Relaxed structures from a DFT study of a free-standing (101) film of 7 cation layers cut from polar orthorhombic (Pca21) HfO2; polar axis c, bare

They can include metastable forms, forms that only their symmetry keeps from distorting, and reference structures, such as a clean host or a free molecule. Many lattices were held, and may come from another functional. Learned potentials proposed many of the starting structures, and made any amorphous part.

A film (14 Hf and 28 O atoms), relaxed in r2SCAN+rVV10:
42
Lattice="5.0147 0 0 0 7.2581 0 0 0 26" pbc="T T F"
O 4.549 2.889 6.991
O 2.329 5.71 7.136
O 2.075 2.059 7.196
Hf 1.309 0.189 7.463
Hf 1.013 4.05 7.533
O 4.935 5.887 7.567
Hf 3.596 2.205 8.656
O 0.19 0.97 8.934
O 2.595 0.202 9.001
O 2.411 3.926 9.008
Hf 3.595 5.622 9.068
O 4.927 3.883 9.354
O 2.693 2.076 10.658
O 4.671 6.369 10.653
Hf 1.278 0.352 10.778
O 2.287 5.604 10.844
Hf 1.366 3.695 10.991
O 0.269 2.004 11.478
O 2.333 0.267 12.513
O 0.267 4.52 12.522
Hf 3.656 5.722 12.525
O 2.65 3.684 12.663
Hf 3.668 1.856 12.76
O 4.747 0.074 13.271
O 2.556 5.627 14.215
O 4.739 2.625 14.335
Hf 1.314 3.894 14.418
O 2.343 1.812 14.5
Hf 1.325 7.208 14.609
O 0.228 5.485 15.203
Hf 3.709 1.93 16.13
O 2.43 3.758 16.158
O 0.399 0.801 16.281
O 2.753 7.15 16.302
Hf 3.775 5.391 16.775
O 4.844 3.528 16.963
O 2.806 1.89 17.889
Hf 1.357 0.178 18.023
Hf 1.462 3.388 18.08
O 4.849 6.189 18.169
O 2.298 5.26 18.301
O 0.669 1.753 19.009

A film (14 Hf and 28 O atoms), relaxed in r2SCAN+rVV10:
42
Lattice="5.0147 0 0 0 7.2581 0 0 0 27.1" pbc="T T F"
O 1.774 6.161 7.009
O 0.202 2.703 7.771
O 2.664 1.706 7.862
Hf 1.129 0.482 8.014
Hf 1.049 4.548 8.024
O 4.732 6.037 8.258
O 2.728 4.391 9.048
Hf 3.718 2.539 9.252
O 2.122 7.079 9.72
O 4.785 0.826 9.781
O 0.082 4.133 10.035
Hf 3.828 5.976 10.007
O 2.296 2.406 10.871
Hf 1.248 0.656 11.395
O 2.7 5.244 11.681
O 0.074 6.214 11.682
Hf 1.168 3.933 11.804
O 0.076 2.109 12.208
O 2.659 0.412 12.846
Hf 3.709 5.83 13.37
O 0.055 4.351 13.543
O 2.404 3.416 13.558
Hf 3.763 1.934 13.731
O 4.812 0.094 14.255
O 2.381 5.656 14.894
Hf 1.289 3.832 15.296
O 2.383 1.551 15.418
O 4.772 2.52 15.42
Hf 1.209 7.109 15.706
O 0.161 5.359 16.229
Hf 3.644 1.789 17.093
O 2.375 3.632 17.066
O 2.686 6.938 17.321
O 0.335 0.685 17.381
Hf 3.753 5.225 17.848
O 4.744 3.373 18.052
O 2.74 1.728 18.842
Hf 1.328 0.025 19.086
Hf 1.407 3.216 19.076
O 4.808 6.057 19.238
O 2.256 5.062 19.329
O 0.683 1.604 20.091
